Relaxed crystal structures

Bi5O7I (Ibca), relaxed in r2SCAN+rVV10:
{"group": "Ibca", "cell": {"a": 5.338, "b": 16.272, "c": 22.918}, "sites": [["Bi", "8e", 0, 0.25, 0.2001], ["Bi", "16f", 0.0285, 0.0737, 0.3112], ["Bi", "16f", 0.032, 0.081, 0.56], ["O", "8c", 0.2387, 0, 0.25], ["O", "16f", 0.0687, 0.064, 0.6511], ["O", "16f", 0.0891, 0.0426, 0.4484], ["O", "16f", 0.2238, 0.1702, 0.2548], ["I", "8e", 0, 0.25, 0.4131]]}

Bi2ScO4I (P4/mmm), relaxed in r2SCAN+rVV10:
{"group": "P4/mmm", "cell": {"a": 3.801, "c": 9.54}, "sites": [["Sc", "1a", 0, 0, 0], ["Bi", "2h", 0.5, 0.5, 0.2515], ["O", "4i", 0, 0.5, 0.1329], ["I", "1b", 0, 0, 0.5]]}

CaBi2O6 (P42/mnm), relaxed in r2SCAN+rVV10:
{"group": "P4_2/mnm", "cell": {"a": 4.992, "c": 10.097}, "sites": [["Ca", "2a", 0, 0, 0], ["Bi", "4e", 0, 0, 0.333], ["O", "4f", 0.3174, 0.3174, 0], ["O", "8j", 0.298, 0.298, 0.3217]]}

LiBiO3 (Pnna), relaxed in r2SCAN+rVV10:
{"group": "Pnna", "cell": {"a": 5.424, "b": 4.977, "c": 8.913}, "sites": [["Li", "4c", 0.25, 0, 0.6984], ["Bi", "4c", 0.25, 0, 0.0951], ["O", "4d", 0.4288, 0.25, 0.25], ["O", "8e", 0.92, 0.2153, 0.0853]]}

Bi2ThO4I2 (I4/mmm), relaxed in r2SCAN+rVV10:
{"group": "I4/mmm", "cell": {"a": 3.977, "c": 24.164}, "sites": [["Th", "2a", 0, 0, 0], ["Bi", "4e", 0, 0, 0.3917], ["O", "8g", 0, 0.5, 0.0572], ["I", "4e", 0, 0, 0.1853]]}

Bi2PtO4 (P4/ncc), relaxed in r2SCAN+rVV10:
{"group": "P4/ncc", "origin": 2, "cell": {"a": 8.674, "c": 5.827}, "sites": [["Bi", "8f", 0.9176, 0.0824, 0.25], ["Pt", "4c", 0.25, 0.25, 0.0837], ["O", "16g", 0.0443, 0.3606, 0.0907]]}
